Relaxed structures from a DFT study of a Si dangling bond (backed by three C) near the interface of nitrided SiO2 on the polar faces of 4H-SiC

They can include metastable forms and reference structures, such as a clean host or a free molecule. Learned potentials proposed many of the starting structures, and made any amorphous part.

A reaction's end (C83H5N13O63Si122), relaxed in r2SCAN:
286
Lattice="11.0972 0 0 -0.4268 11.089 0 -0.4669 -0.38 26.8402" pbc="T T T"
C 7.984 0.7 0.545
C 2.024 2.058 0.714
C 3.284 7.288 0.695
C 0.206 7.947 0.687
C 10.126 2.938 0.797
C 6.338 6.514 0.755
N 5.002 1.376 0.924
C 1.212 5.057 0.864
N 8.372 8.785 0.887
N 5.403 9.565 0.867
N 2.447 10.249 0.942
N 10.541 10.97 0.898
N 7.092 3.607 0.972
N 4.19 4.283 0.972
N 9.247 5.823 1.007
Si 9.726 1.134 1.309
Si 5.025 7.852 1.281
Si 1.991 8.55 1.333
Si 10.043 9.287 1.296
Si 7.101 10.006 1.255
Si 1.574 0.323 1.361
Si 6.678 1.901 1.351
Si 3.755 2.587 1.362
Si 0.761 3.331 1.426
Si 8.773 4.134 1.432
Si 5.839 4.776 1.436
Si 2.941 5.514 1.427
Si 8.046 7.075 1.404
Si 4.136 10.757 1.362
Si -0.161 6.249 1.467
C 9.68 1.132 3.214
C 6.707 1.855 3.243
C 4.991 7.771 3.198
C 1.989 8.496 3.23
C 10.122 9.238 3.21
C 7.126 10.027 3.185
C 4.139 10.732 3.249
C 1.575 0.377 3.25
C 3.71 2.59 3.259
C 0.742 3.332 3.293
C 8.828 4.087 3.299
C 5.853 4.827 3.302
C 2.879 5.562 3.294
C -0.123 6.286 3.317
C 7.977 7.055 3.279
Si 8.834 10.485 3.846
Si 6.274 0.139 3.878
Si 3.284 0.868 3.891
Si 0.297 1.603 3.885
Si 8.404 2.351 3.89
Si 5.423 3.088 3.899
Si 2.45 3.827 3.913
Si 10.544 4.56 3.923
Si 7.553 5.327 3.922
Si 4.58 6.061 3.905
Si 1.588 6.785 3.908
Si 9.687 7.537 3.905
Si 6.696 8.296 3.86
Si 3.707 9.004 3.864
Si 0.718 9.737 3.873
C 6.273 0.136 5.781
C 3.287 0.871 5.786
C 0.297 1.605 5.777
C 8.409 2.35 5.784
C 5.429 3.092 5.788
C 2.444 3.832 5.796
C 10.545 4.567 5.802
C 7.554 5.323 5.803
C 4.577 6.061 5.793
C 1.584 6.789 5.798
C 9.685 7.535 5.793
C 6.692 8.281 5.769
C 3.708 9.002 5.772
C 0.723 9.735 5.772
C 8.833 10.478 5.753
Si 1.578 0.369 6.397
Si 9.686 1.108 6.393
Si 6.704 1.858 6.415
Si 3.724 2.598 6.41
Si 0.732 3.333 6.407
Si 8.83 4.083 6.407
Si 5.849 4.822 6.42
Si 2.872 5.561 6.414
Si -0.132 6.302 6.41
Si 7.976 7.049 6.417
Si 4.991 7.782 6.416
Si 2.004 8.512 6.42
Si 10.114 9.257 6.41
Si 7.125 9.997 6.404
Si 4.138 10.728 6.41
C 1.581 0.364 8.279
C 9.686 1.103 8.274
C 6.703 1.861 8.306
C 3.729 2.603 8.29
C 0.733 3.336 8.289
C 8.824 4.089 8.281
C 5.845 4.821 8.31
C 2.874 5.561 8.293
C -0.137 6.308 8.289
C 7.978 7.045 8.311
C 4.989 7.777 8.309
C 2.002 8.511 8.319
C 10.115 9.26 8.306
C 7.124 9.993 8.3
C 4.136 10.726 8.309
Si -0.12 -0.106 8.935
Si 7.983 0.628 8.935
Si 4.994 1.366 8.938
Si 2.031 2.079 8.888
Si 10.09 2.837 8.868
Si 7.127 3.592 8.936
Si 4.141 4.326 8.948
Si 1.16 5.094 8.891
Si 9.263 5.806 8.935
Si 6.27 6.546 8.944
Si 8.408 8.771 8.942
Si 5.417 9.495 8.944
Si 3.283 7.279 8.954
Si 0.288 8.021 8.951
Si 2.426 10.235 8.953
C 10.082 2.836 10.718
C -0.113 -0.097 10.842
C 7.984 0.632 10.834
C 4.989 1.366 10.835
C 2.041 2.069 10.751
C 7.134 3.597 10.832
C 1.161 5.106 10.753
C 9.265 5.804 10.841
C 6.272 6.545 10.841
C 8.411 8.779 10.839
C 5.411 9.485 10.845
C 4.144 4.329 10.858
C 3.274 7.27 10.86
C 0.276 8.018 10.862
C 2.42 10.229 10.866
Si 0.728 3.334 11.156
Si 9.705 1.144 11.44
Si 6.696 1.873 11.445
Si 8.861 4.064 11.442
Si 1.586 0.395 11.505
Si 3.701 2.601 11.466
Si 5.863 4.822 11.483
Si 2.84 5.54 11.491
Si -0.124 6.276 11.493
Si 7.984 7.051 11.451
Si 4.98 7.752 11.487
Si 1.98 8.496 11.489
Si 10.115 9.281 11.482
Si 7.115 9.998 11.462
Si 4.137 10.727 11.464
C 0.73 3.328 12.882
C 9.721 1.17 13.339
C 6.68 1.883 13.315
C 7.986 7.068 13.327
C 3.686 2.612 13.377
C 8.897 4.051 13.36
C 5.903 4.833 13.401
C 2.821 5.503 13.43
C -0.132 6.253 13.448
C 4.96 7.723 13.403
C 1.963 8.486 13.377
C 10.111 9.313 13.394
C 7.104 10 13.354
C 4.133 10.713 13.357
C 1.59 0.418 13.498
Si 0.354 1.838 13.906
Si 8.403 2.36 13.931
Si 2.209 3.736 13.896
Si -0.379 4.383 13.908
Si 7.662 5.332 13.942
Si 3.679 8.982 13.92
Si 6.254 0.159 13.953
Si 3.331 0.89 14.013
Si 5.42 3.129 13.996
Si 9.676 7.586 13.97
Si 6.674 8.26 13.982
Si 8.801 10.552 13.954
Si 4.548 5.963 14.057
Si 1.564 6.731 14.088
Si 0.717 9.746 14.078
C 0.731 3.299 15.203
O 3.64 0.968 15.639
O 8.383 2.195 15.571
O 7.98 5.431 15.552
O 6.644 8.189 15.623
O 3.514 8.922 15.556
O 8.564 10.749 15.589
N 6.301 0.408 15.7
O 4.538 5.681 15.701
N 9.534 7.769 15.682
N 5.376 3.108 15.758
N 0.753 9.433 15.828
N 1.642 6.796 15.869
H 5.816 8.415 16.062
Si 7.926 0.756 16.201
Si 5.059 1.469 16.3
H 0.715 3.274 16.292
Si 2.146 8.436 16.299
Si 8.997 6.32 16.443
Si 5.013 4.503 16.738
O 10.374 5.446 16.713
Si -0.607 8.777 16.71
Si 0.623 6.258 17.188
O 6.126 5.189 17.712
O 0.056 7.693 17.738
O 7.921 0.874 17.78
O 3.923 3.936 17.842
O 8.262 6.749 17.787
O 2.622 8.425 17.824
O 9.769 9.691 17.834
O 4.908 1.518 17.917
Si 6.888 6.358 18.524
O 1.171 5.658 18.616
O 5.971 7.694 18.677
O 0.28 0.656 18.834
Si 3.998 2.591 18.759
O 2.513 1.993 18.965
Si 10.013 10.471 19.224
Si 7.626 0.39 19.283
O 6.03 10.349 19.328
Si 2.479 8.858 19.361
O 2.076 10.423 19.365
Si 1.724 0.742 19.57
Si 5.546 8.843 19.745
O 9.004 -0.245 19.797
O 7.424 5.825 19.949
Si 0.685 6.382 20.027
O 3.957 8.785 20.001
O 7.415 1.74 20.143
O 10.143 6.224 20.119
O 1.444 7.839 20.096
O 4.625 2.796 20.224
O -0.374 9.807 20.562
Si 8.803 5.532 20.753
O 8.922 3.903 20.866
H 4.125 5.815 20.987
O 6.245 8.447 21.141
O 1.425 0.861 21.173
H 4.827 5.814 21.233
Si 7.918 2.717 21.346
O 1.192 5.656 21.392
Si 5.127 2.612 21.744
Si 0.211 10.672 21.829
O 6.544 3.388 21.908
O 5.445 1.07 22.153
O 8.576 6.147 22.221
O 7.592 10.433 22.162
O 8.653 1.844 22.501
Si 6.608 9.208 22.504
O 10.526 0.048 22.77
O 3.982 3.104 22.757
O 1.26 9.902 22.798
Si 8.971 0.334 23.002
Si 1.292 5.782 22.996
O 5.305 9.804 23.244
O 2.34 6.926 23.444
Si 5.279 0.234 23.529
O 1.833 4.373 23.544
Si 7.731 6.615 23.495
O 7.339 8.169 23.459
O 6.398 5.709 23.663
O -0.101 6.123 23.731
O 3.717 0.226 23.863
Si 3.184 3.66 24.036
Si 2.035 10.357 24.155
O 8.624 0.013 24.57
O 4.588 7.318 24.69
O 6.137 0.86 24.775
O 4.2 4.679 24.775
Si 5.295 5.863 24.825
O 8.634 6.534 24.812
Si 2.99 7.525 24.788
O 2.574 9.061 24.931
O 1.504 0.131 25.121
O 2.644 2.536 25.07
Si 10.125 6.048 25.094
O -0.059 2.156 25.206
O 8.263 2.367 25.348
Si 7.598 0.863 25.511
O 9.978 4.466 25.459
Si 1.42 1.652 25.678
Si 9.73 2.909 25.819
O 2.526 6.701 26.117
O -0.288 7.143 26.117
O 6.128 5.863 26.204
H 0.79 4.683 26.614

A reaction's end (C83H5N13O63Si122), relaxed in r2SCAN:
286
Lattice="11.0972 0 0 -0.4268 11.089 0 -0.4669 -0.38 26.8402" pbc="T T T"
C 7.989 0.703 0.55
C 2.031 2.059 0.714
C 3.29 7.287 0.693
C 0.212 7.947 0.684
C 10.135 2.939 0.799
C 6.344 6.513 0.752
N 5.009 1.376 0.925
C 1.22 5.056 0.864
N 8.379 8.785 0.886
N 5.41 9.565 0.865
N 2.454 10.248 0.941
N 10.547 10.97 0.897
N 7.099 3.606 0.972
N 4.198 4.283 0.971
N 9.254 5.822 1.004
Si 9.733 1.134 1.309
Si 5.032 7.851 1.278
Si 1.998 8.549 1.33
Si 10.05 9.287 1.294
Si 7.108 10.007 1.253
Si 1.581 0.323 1.359
Si 6.684 1.901 1.354
Si 3.762 2.587 1.362
Si 0.769 3.331 1.426
Si 8.781 4.134 1.431
Si 5.846 4.775 1.434
Si 2.949 5.513 1.425
Si 8.053 7.074 1.401
Si 4.143 10.756 1.361
Si -0.154 6.248 1.464
C 1.583 0.376 3.249
C 9.688 1.131 3.213
C 6.714 1.854 3.244
C 4.998 7.77 3.195
C 1.997 8.495 3.227
C 10.13 9.237 3.208
C 7.133 10.026 3.184
C 4.147 10.731 3.248
C 3.717 2.589 3.258
C 0.751 3.331 3.292
C 8.836 4.085 3.298
C 5.86 4.826 3.3
C 2.887 5.561 3.293
C -0.115 6.285 3.315
C 7.984 7.054 3.276
Si 8.842 10.484 3.844
Si 6.281 0.137 3.877
Si 3.292 0.867 3.889
Si 0.305 1.602 3.884
Si 8.412 2.35 3.888
Si 5.431 3.087 3.898
Si 2.458 3.826 3.911
Si 10.552 4.559 3.92
Si 7.561 5.326 3.919
Si 4.588 6.06 3.903
Si 1.596 6.784 3.905
Si 9.695 7.536 3.902
Si 6.704 8.295 3.857
Si 3.715 9.003 3.861
Si 0.726 9.736 3.871
C 6.281 0.134 5.779
C 3.295 0.87 5.784
C 0.305 1.604 5.776
C 8.417 2.347 5.781
C 5.437 3.09 5.787
C 2.453 3.83 5.795
C 10.554 4.566 5.799
C 7.563 5.321 5.8
C 4.585 6.06 5.79
C 1.593 6.787 5.795
C 9.694 7.533 5.789
C 6.7 8.279 5.767
C 3.716 9 5.769
C 0.732 9.733 5.769
C 8.841 10.476 5.751
Si 1.587 0.367 6.395
Si 9.695 1.106 6.391
Si 6.712 1.856 6.413
Si 3.733 2.596 6.408
Si 0.741 3.332 6.405
Si 8.838 4.08 6.403
Si 5.857 4.82 6.417
Si 2.881 5.559 6.411
Si -0.123 6.301 6.407
Si 7.984 7.047 6.414
Si 5 7.781 6.412
Si 2.013 8.51 6.416
Si 10.123 9.255 6.406
Si 7.134 9.995 6.401
Si 4.146 10.725 6.408
C 1.59 0.362 8.276
C 9.695 1.101 8.271
C 6.712 1.859 8.303
C 3.738 2.6 8.287
C 0.742 3.334 8.286
C 8.833 4.085 8.276
C 5.854 4.817 8.306
C 2.883 5.558 8.29
C -0.127 6.305 8.284
C 7.988 7.042 8.308
C 4.999 7.775 8.306
C 2.011 8.508 8.316
C 10.125 9.257 8.302
C 7.133 9.991 8.297
C 4.145 10.723 8.306
Si -0.111 -0.109 8.931
Si 7.992 0.625 8.931
Si 5.003 1.363 8.936
Si 2.04 2.076 8.885
Si 10.099 2.836 8.864
Si 7.137 3.589 8.933
Si 4.15 4.324 8.944
Si 1.169 5.092 8.888
Si 9.274 5.8 8.929
Si 6.279 6.543 8.938
Si 3.293 7.276 8.949
Si 0.298 8.018 8.948
Si 8.419 8.77 8.937
Si 5.427 9.493 8.942
Si 2.436 10.232 8.95
C 2.049 2.067 10.748
C 10.092 2.835 10.714
C -0.103 -0.099 10.837
C 7.994 0.63 10.831
C 4.998 1.363 10.832
C 7.144 3.594 10.829
C 1.17 5.103 10.751
C 9.28 5.794 10.832
C 6.283 6.541 10.834
C 8.422 8.776 10.833
C 5.422 9.482 10.845
C 4.153 4.325 10.854
C 3.284 7.266 10.855
C 0.286 8.014 10.859
C 2.429 10.226 10.863
Si 0.737 3.332 11.155
Si 9.715 1.144 11.434
Si 6.705 1.87 11.443
Si 8.87 4.058 11.444
Si 8.001 7.041 11.43
Si 1.595 0.392 11.5
Si 3.71 2.597 11.461
Si 5.872 4.819 11.477
Si 2.851 5.537 11.487
Si -0.115 6.273 11.49
Si 4.99 7.747 11.48
Si 1.993 8.491 11.485
Si 10.127 9.279 11.477
Si 7.129 9.997 11.46
Si 4.146 10.723 11.462
C 0.739 3.328 12.88
C 9.732 1.175 13.326
C 6.687 1.88 13.31
C 8.012 7.049 13.294
C 3.694 2.609 13.371
C 8.903 4.041 13.37
C 5.911 4.829 13.394
C 2.83 5.5 13.427
C 4.971 7.715 13.395
C 1.979 8.479 13.374
C 10.126 9.311 13.389
C 7.122 10.005 13.357
C 4.142 10.707 13.354
C 1.598 0.415 13.492
C -0.125 6.251 13.451
Si 0.361 1.837 13.901
Si 8.406 2.344 13.948
Si 2.218 3.733 13.894
Si -0.373 4.379 13.908
Si 7.668 5.326 13.93
Si 6.703 8.244 13.935
Si 3.696 8.976 13.925
Si 6.259 0.16 13.952
Si 3.339 0.886 14.007
Si 5.428 3.125 13.992
Si 9.683 7.586 13.963
Si 8.826 10.564 13.951
Si 4.557 5.959 14.051
Si 1.572 6.726 14.086
Si 0.735 9.741 14.068
C 0.738 3.3 15.203
H 6.69 8.139 15.403
O 7.948 5.467 15.549
O 3.637 0.97 15.632
O 8.368 2.153 15.576
O 3.524 8.908 15.558
O 8.634 10.785 15.579
N 6.289 0.409 15.69
O 4.553 5.689 15.696
N 9.505 7.797 15.685
N 5.372 3.111 15.755
N 0.776 9.421 15.817
N 1.635 6.781 15.87
Si 7.92 0.702 16.245
Si 5.057 1.47 16.294
H 0.723 3.272 16.292
Si 2.163 8.418 16.302
Si 8.966 6.343 16.45
Si 5.002 4.5 16.735
O 10.327 5.463 16.745
Si -0.58 8.789 16.698
H 6.202 9.27 16.935
H 7.662 8.827 17.103
Si 0.609 6.252 17.189
O 7.063 9.567 17.245
O 6.102 5.19 17.724
O 8.14 6.856 17.727
O 0.048 7.691 17.727
O 7.846 1.005 17.812
O 3.906 3.932 17.833
O 2.627 8.405 17.833
O 9.825 9.716 17.822
O 4.886 1.514 17.91
O 1.16 5.652 18.613
Si 6.829 6.367 18.553
Si 3.982 2.587 18.753
O 5.87 7.657 18.79
O 0.216 0.709 18.887
O 2.495 1.994 18.964
Si 9.979 10.488 19.232
Si 7.562 0.388 19.279
O 2 10.419 19.312
Si 2.436 8.862 19.361
O 5.909 10.41 19.467
Si 1.69 0.754 19.571
O 8.5 10.765 19.732
Si 5.481 8.867 19.821
O 7.449 5.802 19.922
Si 0.675 6.373 20.027
O 10.136 6.21 20.109
O 1.394 7.846 20.088
O 3.886 8.806 20.061
O 7.424 1.72 20.189
O 4.618 2.796 20.216
O -0.416 9.837 20.581
Si 8.804 5.521 20.761
O 8.925 3.897 20.899
O 1.443 0.856 21.183
O 6.197 8.452 21.202
Si 7.911 2.714 21.37
O 1.191 5.654 21.39
Si 5.119 2.619 21.741
Si 0.203 10.687 21.843
O 6.533 3.399 21.91
O 5.436 1.084 22.173
O 8.565 6.169 22.212
O 7.622 10.425 22.171
O 8.638 1.854 22.541
Si 6.618 9.223 22.542
O 3.966 3.126 22.74
O 10.533 0.086 22.794
O 1.249 9.901 22.805
Si 8.972 0.343 23.022
Si 1.29 5.785 22.995
O 5.335 9.835 23.302
O 2.347 6.922 23.44
Si 7.729 6.62 23.498
O 7.351 8.177 23.487
Si 5.278 0.258 23.555
O 1.821 4.376 23.554
O 6.394 5.716 23.657
O -0.104 6.134 23.725
O 3.713 0.225 23.872
Si 3.178 3.664 24.033
Si 2.031 10.355 24.159
O 8.61 0.014 24.584
O 4.588 7.32 24.694
O 6.128 0.902 24.798
O 4.199 4.681 24.771
Si 5.295 5.863 24.823
O 8.633 6.514 24.813
Si 2.991 7.522 24.788
O 2.57 9.056 24.931
O 1.504 0.128 25.13
O 2.648 2.533 25.064
Si 10.129 6.048 25.092
O -0.053 2.153 25.207
O 8.27 2.376 25.356
Si 7.594 0.878 25.523
O 9.999 4.466 25.46
Si 1.425 1.651 25.679
Si 9.739 2.911 25.822
O 2.527 6.697 26.116
O -0.286 7.146 26.114
O 6.13 5.859 26.202
H 0.798 4.681 26.614

A reaction's end (C83H5N13O63Si122), relaxed in r2SCAN:
286
Lattice="11.0972 0 0 -0.4268 11.089 0 -0.4669 -0.38 26.8402" pbc="T T T"
C 7.987 0.701 0.546
C 2.027 2.058 0.714
C 3.288 7.288 0.695
C 0.21 7.947 0.686
C 10.13 2.939 0.797
C 6.342 6.515 0.754
N 5.006 1.377 0.924
C 1.216 5.057 0.864
N 8.376 8.785 0.887
N 5.407 9.565 0.866
N 2.451 10.249 0.941
N 10.545 10.97 0.898
N 7.096 3.607 0.971
N 4.194 4.284 0.972
N 9.251 5.823 1.006
Si 9.73 1.134 1.309
Si 5.029 7.852 1.281
Si 1.995 8.55 1.332
Si 10.047 9.288 1.295
Si 7.105 10.007 1.255
Si 1.578 0.324 1.361
Si 6.682 1.902 1.352
Si 3.759 2.588 1.362
Si 0.765 3.331 1.426
Si 8.778 4.135 1.431
Si 5.843 4.776 1.435
Si 2.946 5.514 1.426
Si 8.05 7.075 1.404
Si 4.14 10.757 1.362
Si -0.157 6.249 1.466
C 9.685 1.133 3.213
C 6.711 1.856 3.243
C 4.995 7.772 3.198
C 1.994 8.496 3.229
C 10.127 9.238 3.21
C 7.13 10.028 3.185
C 4.143 10.732 3.249
C 1.579 0.377 3.25
C 3.714 2.59 3.259
C 0.747 3.333 3.292
C 8.832 4.087 3.299
C 5.857 4.827 3.301
C 2.884 5.563 3.294
C -0.118 6.287 3.317
C 7.981 7.056 3.278
Si 8.839 10.486 3.845
Si 6.278 0.139 3.878
Si 3.288 0.869 3.891
Si 0.301 1.604 3.885
Si 8.408 2.352 3.889
Si 5.427 3.089 3.898
Si 2.455 3.828 3.913
Si 10.548 4.56 3.922
Si 7.558 5.327 3.921
Si 4.584 6.062 3.905
Si 1.592 6.786 3.908
Si 9.691 7.537 3.905
Si 6.7 8.297 3.859
Si 3.711 9.005 3.863
Si 0.723 9.738 3.873
C 6.277 0.137 5.78
C 3.291 0.872 5.786
C 0.301 1.606 5.777
C 8.413 2.35 5.783
C 5.433 3.092 5.788
C 2.449 3.833 5.796
C 10.55 4.568 5.801
C 7.559 5.323 5.802
C 4.581 6.062 5.793
C 1.589 6.79 5.798
C 9.69 7.536 5.792
C 6.696 8.281 5.769
C 3.712 9.003 5.772
C 0.728 9.735 5.772
C 8.838 10.479 5.753
Si 1.583 0.369 6.397
Si 9.691 1.109 6.392
Si 6.708 1.859 6.414
Si 3.729 2.599 6.41
Si 0.737 3.334 6.407
Si 8.835 4.083 6.406
Si 5.853 4.823 6.42
Si 2.877 5.562 6.414
Si -0.127 6.303 6.41
Si 7.98 7.049 6.416
Si 4.996 7.783 6.416
Si 2.009 8.512 6.42
Si 10.119 9.257 6.409
Si 7.13 9.998 6.404
Si 4.143 10.728 6.41
C 1.586 0.365 8.279
C 9.691 1.104 8.273
C 6.708 1.862 8.305
C 3.734 2.603 8.29
C 0.738 3.337 8.289
C 8.829 4.089 8.28
C 5.849 4.822 8.309
C 2.879 5.562 8.294
C -0.132 6.309 8.287
C 7.982 7.045 8.31
C 4.994 7.778 8.309
C 2.007 8.511 8.32
C 10.12 9.26 8.305
C 7.129 9.994 8.3
C 4.141 10.727 8.309
Si -0.115 -0.105 8.934
Si 7.988 0.629 8.933
Si 4.999 1.366 8.939
Si 2.036 2.079 8.888
Si 10.095 2.838 8.867
Si 7.132 3.593 8.936
Si 4.146 4.327 8.948
Si 1.165 5.095 8.891
Si 9.269 5.806 8.933
Si 6.274 6.547 8.944
Si 8.414 8.772 8.939
Si 5.421 9.496 8.945
Si 3.289 7.28 8.956
Si 0.293 8.022 8.951
Si 2.431 10.236 8.954
C 10.088 2.836 10.718
C -0.108 -0.097 10.842
C 7.99 0.635 10.832
C 4.994 1.367 10.835
C 2.046 2.069 10.751
C 7.139 3.599 10.831
C 1.166 5.107 10.754
C 9.272 5.803 10.837
C 6.277 6.546 10.841
C 8.416 8.78 10.835
C 5.415 9.486 10.846
C 4.148 4.33 10.859
C 3.28 7.272 10.864
C 0.281 8.019 10.862
C 2.425 10.23 10.867
Si 0.734 3.335 11.157
Si 9.711 1.144 11.439
Si 6.701 1.874 11.445
Si 8.867 4.065 11.44
Si 7.991 7.049 11.444
Si 1.591 0.395 11.505
Si 3.706 2.601 11.466
Si 5.867 4.824 11.484
Si 2.846 5.542 11.493
Si -0.12 6.278 11.492
Si 4.987 7.753 11.494
Si 1.986 8.497 11.492
Si 10.119 9.281 11.48
Si 7.121 10 11.456
Si 4.142 10.728 11.466
C 0.736 3.329 12.882
C 9.727 1.171 13.341
C 6.686 1.885 13.315
C 7.993 7.065 13.314
C 7.11 10.006 13.343
C 3.69 2.613 13.377
C 8.903 4.051 13.357
C 5.906 4.834 13.402
C 2.826 5.506 13.432
C 4.97 7.725 13.417
C 1.97 8.488 13.378
C 10.113 9.313 13.394
C 4.138 10.715 13.357
C 1.593 0.418 13.499
C -0.127 6.255 13.451
Si 0.361 1.84 13.906
Si 8.408 2.362 13.929
Si 2.215 3.739 13.897
Si -0.373 4.384 13.907
Si 7.666 5.332 13.934
Si 3.688 8.987 13.938
Si 8.803 10.555 13.946
Si 6.256 0.16 13.953
Si 3.335 0.89 14.013
Si 5.424 3.13 13.997
Si 9.676 7.584 13.964
Si 6.684 8.268 13.971
Si 4.553 5.966 14.065
Si 1.57 6.736 14.089
Si 0.72 9.746 14.079
C 0.736 3.301 15.203
O 7.984 5.426 15.547
O 3.637 0.972 15.64
O 8.399 2.195 15.571
O 6.566 8.245 15.605
O 3.481 8.961 15.559
O 8.538 10.729 15.589
N 6.302 0.421 15.696
O 4.529 5.67 15.702
N 9.506 7.776 15.685
N 5.377 3.106 15.76
N 0.737 9.434 15.831
N 1.639 6.804 15.87
H 7.313 8.602 16.096
Si 7.919 0.765 16.2
Si 5.056 1.469 16.301
H 0.72 3.276 16.292
Si 2.14 8.446 16.303
Si 9.001 6.306 16.442
Si 5.008 4.499 16.739
O 10.378 5.444 16.716
Si -0.611 8.774 16.712
Si 0.629 6.26 17.19
O 6.126 5.176 17.713
O 0.041 7.687 17.739
O 7.921 0.869 17.78
O 3.918 3.933 17.844
O 8.237 6.768 17.762
O 2.596 8.429 17.832
O 9.745 9.679 17.835
O 4.906 1.516 17.918
Si 6.879 6.35 18.524
O 1.177 5.66 18.617
O 5.974 7.683 18.701
O 0.287 0.638 18.816
Si 3.996 2.588 18.76
O 2.51 1.992 18.967
Si 10.01 10.466 19.222
Si 7.625 0.391 19.287
O 6.035 10.344 19.335
Si 2.477 8.858 19.37
O 2.083 10.425 19.388
Si 1.722 0.74 19.57
O 9.008 -0.235 19.8
Si 5.544 8.838 19.752
O 7.441 5.805 19.934
Si 0.69 6.379 20.031
O 3.955 8.78 20.004
O 7.415 1.742 20.143
O 10.148 6.218 20.118
O 1.441 7.839 20.104
O 4.624 2.792 20.225
O -0.377 9.803 20.56
Si 8.809 5.525 20.753
O 8.932 3.898 20.877
H 4.125 5.79 20.971
O 1.403 0.869 21.169
H 4.824 5.813 21.225
O 6.234 8.446 21.154
Si 7.92 2.715 21.349
O 1.197 5.649 21.392
Si 5.129 2.612 21.745
Si 0.206 10.672 21.828
O 6.546 3.388 21.909
O 5.449 1.07 22.156
O 8.573 6.153 22.215
O 7.59 10.431 22.162
O 8.652 1.839 22.504
Si 6.605 9.207 22.513
O 10.522 0.038 22.775
O 3.984 3.104 22.759
O 1.264 9.907 22.791
Si 8.968 0.329 23.004
Si 1.296 5.779 22.997
O 5.307 9.807 23.259
O 2.343 6.924 23.443
Si 5.28 0.238 23.535
O 1.836 4.372 23.548
Si 7.733 6.616 23.494
O 7.341 8.17 23.465
O 6.4 5.709 23.662
O -0.099 6.122 23.729
O 3.717 0.23 23.863
Si 3.187 3.659 24.039
Si 2.036 10.359 24.152
O 8.62 0.01 24.571
O 4.59 7.318 24.688
O 6.137 0.868 24.78
O 4.204 4.678 24.776
Si 5.299 5.863 24.825
O 8.638 6.531 24.81
Si 2.993 7.526 24.786
O 2.575 9.061 24.926
O 1.505 0.131 25.12
O 2.648 2.534 25.072
Si 10.128 6.047 25.093
O -0.055 2.156 25.206
O 8.268 2.367 25.348
Si 7.599 0.865 25.513
O 9.983 4.466 25.459
Si 1.423 1.651 25.679
Si 9.734 2.908 25.819
O 2.53 6.703 26.117
O -0.285 7.143 26.116
O 6.132 5.865 26.204
H 0.794 4.683 26.614
